Relaxed crystal structures

TeS2 (P-3m1), relaxed in r2SCAN:
{"group": "P-3m1", "cell": {"a": 3.812, "c": 6.167}, "sites": [["Te", "1a", 0, 0, 0], ["S", "2d", "1/3", "2/3", 0.25]]}

LaTe2 (P21/c), relaxed in r2SCAN:
{"group": "P2_1/c", "cell": {"a": 9.249, "b": 4.575, "c": 9.248, "beta": 89.91}, "sites": [["La", "4e", 0.2737, 0.2692, 0.3741], ["Te", "4e", 0.633, 0.2552, 0.3749], ["Te", "4e", 0.001, 0.7935, 0.3775]]}

Te4S (P3221), relaxed in r2SCAN:
{"group": "P3_221", "cell": {"a": 4.604, "c": 27.911}, "sites": [["S", "3a", 0.177, 0, "2/3"], ["Te", "6c", -0.0117, 0.2553, 0.7276], ["Te", "6c", 0.7436, 0.7541, 0.7978]]}

Te3S (P3121), relaxed in r2SCAN:
{"group": "P3_121", "cell": {"a": 4.598, "c": 21.997}, "sites": [["S", "3a", 0.1822, 0, "1/3"], ["Te", "6c", -0.0072, 0.2544, 0.4106], ["Te", "3b", 0.2513, 0, "5/6"]]}

TeS (P3221), relaxed in r2SCAN:
{"group": "P3_221", "cell": {"a": 4.584, "c": 10.229}, "sites": [["S", "3a", 0.178, 0, "2/3"], ["Te", "3b", 0.2596, 0, "1/6"]]}
